Relaxed structures: I41md TaP(101) on R-3m Al4C3(0001)

2 cells of TaP(101) on 4 of Al4C3(0001), with [010] along [1-210]; the film is strained by +0.4% and −2.4% in the plane and +0.9% along its normal. The learned potential PET-MAD placed the film on the substrate, for up to three pairs of terminations. DFT then relaxed up to 6 Å on each side of the interface, with the rest of the substrate held and the rest of the film rigid, and the same atoms of each slab alone.

The interface (48 Al, 36 C, 16 P and 16 Ta atoms), relaxed in r2SCAN+rVV10:
116
Lattice="3.3304 0 0 0 11.5369 0 0 0 50.4" pbc="T T F"
Al 3.329 1.918 6.923
Al 1.663 4.802 6.923
Al 3.329 7.687 6.923
Al 1.663 10.571 6.923
C 1.663 2.879 7.16
C 3.329 5.763 7.16
C 1.663 8.647 7.16
C 3.329 11.532 7.16
Al 1.667 2.881 9.102
Al 0.002 5.765 9.102
Al 1.667 8.649 9.102
Al 0.002 11.533 9.102
C 0 1.919 10.108
C 1.665 4.804 10.108
C 0 7.688 10.108
C 1.665 10.572 10.108
Al 1.667 0.957 11.09
Al 0.001 3.841 11.09
Al 1.667 6.725 11.09
Al 0.001 9.609 11.09
C 1.665 0.961 12.999
C 0 3.846 12.999
C 1.665 6.73 12.999
C 0 9.614 12.999
Al 0 1.923 13.336
Al 1.665 4.807 13.336
Al 0 7.691 13.336
Al 1.665 10.575 13.336
Al 1.665 0.961 15.155
Al 0 3.846 15.155
Al 1.665 6.73 15.155
Al 0 9.614 15.155
C 0 1.923 15.492
C 1.665 4.807 15.492
C 0 7.691 15.492
C 1.665 10.575 15.492
Al 0 1.923 17.404
Al 1.665 4.807 17.404
Al 0 7.691 17.404
Al 1.665 10.575 17.404
C 1.665 0.961 18.395
C 0 3.846 18.395
C 1.665 6.73 18.395
C 0 9.614 18.395
Al 0 0 19.386
Al 1.665 2.884 19.386
Al 0 5.769 19.386
Al 1.665 8.653 19.386
C 0 0 21.299
C 1.665 2.884 21.299
C 0 5.769 21.299
C 1.665 8.653 21.299
Al 1.665 0.961 21.636
Al 0 3.846 21.636
Al 1.665 6.73 21.636
Al 0 9.614 21.636
Al 0 0 23.454
Al 1.665 2.884 23.454
Al 0 5.769 23.454
Al 1.665 8.653 23.454
C 1.665 0.961 23.791
C 0 3.846 23.791
C 1.665 6.73 23.791
C 0 9.614 23.791
Al 1.657 0.926 25.701
Al 3.286 3.874 25.709
Al 1.673 6.694 25.701
Al 0.044 9.642 25.709
C 1.641 2.908 26.691
C 3.284 5.749 26.706
C 1.689 8.677 26.692
C 0.046 11.517 26.705
Al 3.321 1.91 27.591
Al 0.01 7.678 27.592
Al 1.523 4.829 27.805
Al 1.807 10.598 27.805
C 3.323 1.849 29.474
C 0.008 7.618 29.475
Al 1.632 2.785 29.794
C 1.375 4.757 29.783
Al 1.699 8.554 29.793
C 1.954 10.526 29.783
Al 0.29 0.05 30.135
Al 3.039 5.818 30.135
P 2.642 2.632 31.999
P 0.686 8.4 31.997
Ta 1.093 4.462 32.17
Ta 2.235 10.23 32.17
Ta 0.916 1.222 33.125
Ta 2.411 6.99 33.125
P 2.612 4.739 34.118
P 0.716 10.508 34.117
P 2.53 1.642 34.977
P 0.797 7.411 34.977
Ta 0.885 3.427 35.502
Ta 2.442 9.196 35.502
Ta 0.844 0.299 36.283
Ta 2.484 6.068 36.283
P 2.496 3.818 37.371
P 0.831 9.586 37.371
P 2.496 0.711 38.156
P 0.831 6.479 38.156
Ta 0.832 2.489 38.703
Ta 2.498 8.257 38.703
Ta 2.497 5.163 39.5
Ta 0.832 10.931 39.5
P 2.497 2.889 40.527
P 0.832 8.657 40.527
P 0.832 5.562 41.422
P 2.497 11.331 41.422
Ta 0.833 1.623 41.943
Ta 2.498 7.392 41.943
Ta 2.498 4.127 42.565
Ta 0.833 9.895 42.565
P 2.49 2.087 43.809
P 0.825 7.855 43.809

The strained slab of I41md TaP(101) alone (16 P and 16 Ta atoms), relaxed in r2SCAN+rVV10:
32
Lattice="3.3304 0 0 0 11.5369 0 0 0 25.6" pbc="T T F"
P 2.497 2.398 6.808
P 0.832 8.166 6.808
Ta 0.832 4.12 7.414
Ta 2.497 9.889 7.414
Ta 0.832 1.048 8.097
Ta 2.497 6.816 8.097
P 2.497 4.573 9.176
P 0.832 10.341 9.176
P 2.497 1.446 9.959
P 0.832 7.215 9.959
Ta 0.832 3.233 10.511
Ta 2.497 9.002 10.511
Ta 0.832 0.117 11.303
Ta 2.497 5.885 11.303
P 2.497 3.636 12.389
P 0.831 9.404 12.389
P 2.497 0.528 13.174
P 0.832 6.297 13.174
Ta 0.833 2.306 13.722
Ta 2.498 8.075 13.722
Ta 2.498 4.98 14.518
Ta 0.833 10.749 14.518
P 2.497 2.707 15.545
P 0.832 8.475 15.545
P 0.833 5.38 16.44
P 2.498 11.148 16.44
Ta 0.833 1.441 16.961
Ta 2.498 7.209 16.961
Ta 2.499 3.944 17.584
Ta 0.834 9.713 17.584
P 2.49 1.904 18.827
P 0.825 7.672 18.827

The interface (48 Al, 36 C, 16 P and 16 Ta atoms), relaxed in r2SCAN+rVV10:
116
Lattice="3.3304 0 0 0 11.5369 0 0 0 50.4" pbc="T T F"
Al 3.329 1.918 6.925
Al 1.663 4.802 6.925
Al 3.329 7.687 6.925
Al 1.663 10.571 6.925
C 1.663 2.879 7.162
C 3.329 5.763 7.162
C 1.663 8.647 7.162
C 3.329 11.532 7.162
Al 1.667 2.881 9.104
Al 0.002 5.765 9.104
Al 1.667 8.649 9.104
Al 0.002 11.533 9.104
C 0 1.919 10.111
C 1.665 4.804 10.111
C 0 7.688 10.111
C 1.665 10.572 10.111
Al 1.667 0.957 11.092
Al 0.001 3.841 11.092
Al 1.667 6.725 11.092
Al 0.001 9.609 11.092
C 1.665 0.961 13.001
C 0 3.846 13.001
C 1.665 6.73 13.001
C 0 9.614 13.001
Al 0 1.923 13.338
Al 1.665 4.807 13.338
Al 0 7.691 13.338
Al 1.665 10.575 13.338
Al 1.665 0.961 15.157
Al 0 3.846 15.157
Al 1.665 6.73 15.157
Al 0 9.614 15.157
C 0 1.923 15.494
C 1.665 4.807 15.494
C 0 7.691 15.494
C 1.665 10.575 15.494
Al 0 1.923 17.406
Al 1.665 4.807 17.406
Al 0 7.691 17.406
Al 1.665 10.575 17.406
C 1.665 0.961 18.397
C 0 3.846 18.397
C 1.665 6.73 18.397
C 0 9.614 18.397
Al 0 0 19.389
Al 1.665 2.884 19.389
Al 0 5.769 19.389
Al 1.665 8.653 19.389
C 0 0 21.301
C 1.665 2.884 21.301
C 0 5.769 21.301
C 1.665 8.653 21.301
Al 1.665 0.961 21.638
Al 0 3.846 21.638
Al 1.665 6.73 21.638
Al 0 9.614 21.638
Al 0 0 23.456
Al 1.665 2.884 23.456
Al 0 5.769 23.456
Al 1.665 8.653 23.456
C 1.665 0.961 23.794
C 0 3.846 23.794
C 1.665 6.73 23.794
C 0 9.614 23.794
Al 1.663 0.936 25.69
Al 0 3.864 25.722
Al 1.665 6.736 25.736
Al 3.329 9.603 25.683
C 3.329 0 26.62
C 1.665 8.634 26.647
C 1.663 2.927 26.721
C 0 5.738 26.816
Al 1.663 10.546 27.625
Al 3.326 1.916 27.651
Al 0.001 7.745 27.723
Al 1.667 4.791 27.797
C 3.319 1.905 29.545
C 1.663 10.546 29.491
C 0.002 7.738 29.626
Al 3.326 11.495 29.831
C 1.666 4.766 29.923
Al 1.653 2.724 30.022
Al 0.004 5.902 30.04
Al 1.667 8.69 30.07
P 1.679 5.191 31.81
P 0.021 11.077 32.15
P 0.026 2.615 32.719
P 1.682 8.46 32.665
Ta 0.018 6.601 33.158
Ta 1.685 0.854 33.414
Ta 1.688 3.95 33.991
Ta 0.018 9.694 34.109
P 1.683 6.185 35.079
P 0.021 0.411 35.216
P 0.021 3.545 35.915
P 1.684 9.28 35.968
Ta 1.686 1.771 36.511
Ta 0.019 7.495 36.471
Ta 1.685 4.862 37.29
Ta 0.02 10.63 37.29
P 0.02 1.356 38.368
P 1.685 7.125 38.368
P 0.02 4.525 39.162
P 1.685 10.293 39.162
Ta 1.686 2.722 39.656
Ta 0.021 8.491 39.656
Ta 0.021 0.045 40.539
Ta 1.686 5.814 40.539
P 0.021 2.353 41.453
P 1.686 8.121 41.453
P 0.02 5.416 42.531
P 1.685 11.185 42.531
Ta 1.685 3.524 42.855
Ta 0.02 9.292 42.855
Ta 0.018 1.242 43.522
Ta 1.683 7.011 43.522

The strained slab of I41md TaP(101) alone (16 P and 16 Ta atoms), relaxed in r2SCAN+rVV10:
32
Lattice="3.3304 0 0 0 11.5369 0 0 0 25.6" pbc="T T F"
P 1.682 5.144 7.037
P 0.017 10.912 7.037
P 0.017 2.575 7.758
P 1.682 8.343 7.758
Ta 1.682 0.771 8.32
Ta 0.017 6.539 8.32
Ta 1.682 3.879 9.091
Ta 0.017 9.647 9.091
P 0.017 0.367 10.202
P 1.682 6.135 10.202
P 0.017 3.485 11.009
P 1.682 9.254 11.009
Ta 1.682 1.705 11.561
Ta 0.017 7.474 11.561
Ta 1.682 4.812 12.35
Ta 0.017 10.581 12.35
P 0.017 1.306 13.429
P 1.682 7.075 13.429
P 0.017 4.475 14.223
P 1.682 10.244 14.223
Ta 1.684 2.673 14.716
Ta 0.018 8.441 14.716
Ta 1.683 5.764 15.6
Ta 0.018 11.533 15.6
P 0.018 2.303 16.514
P 1.684 8.072 16.514
P 0.017 5.367 17.591
P 1.683 11.135 17.591
Ta 1.683 3.474 17.915
Ta 0.018 9.243 17.915
Ta 0.015 1.192 18.582
Ta 1.68 6.961 18.582
